Relaxed surfaces of MnSe2 (P-3m1)

Miller indices refer to the conventional cell with roughly a = 3.6 Å, c = 6.2 Å. A slab's termination, or an adsorbate's site, needn't be the most stable one. Unless it was free, the lattice is the bulk crystal's, which may come from another functional.

A (0001) slab (3 Mn and 6 Se atoms, net moment 9 μB), relaxed in r2SCAN:
9
Lattice="3.5746 0 0 -1.7873 3.0957 0 0 0 29.0764" pbc="T T F"
Se 1.787 1.032 7.138
Mn 0 0 8.531
Se 0 2.064 9.921
Se 1.787 1.032 13.148
Mn 0 0 14.538
Se 0 2.064 15.928
Se 1.787 1.032 19.156
Mn 0 0 20.545
Se 0 2.064 21.938
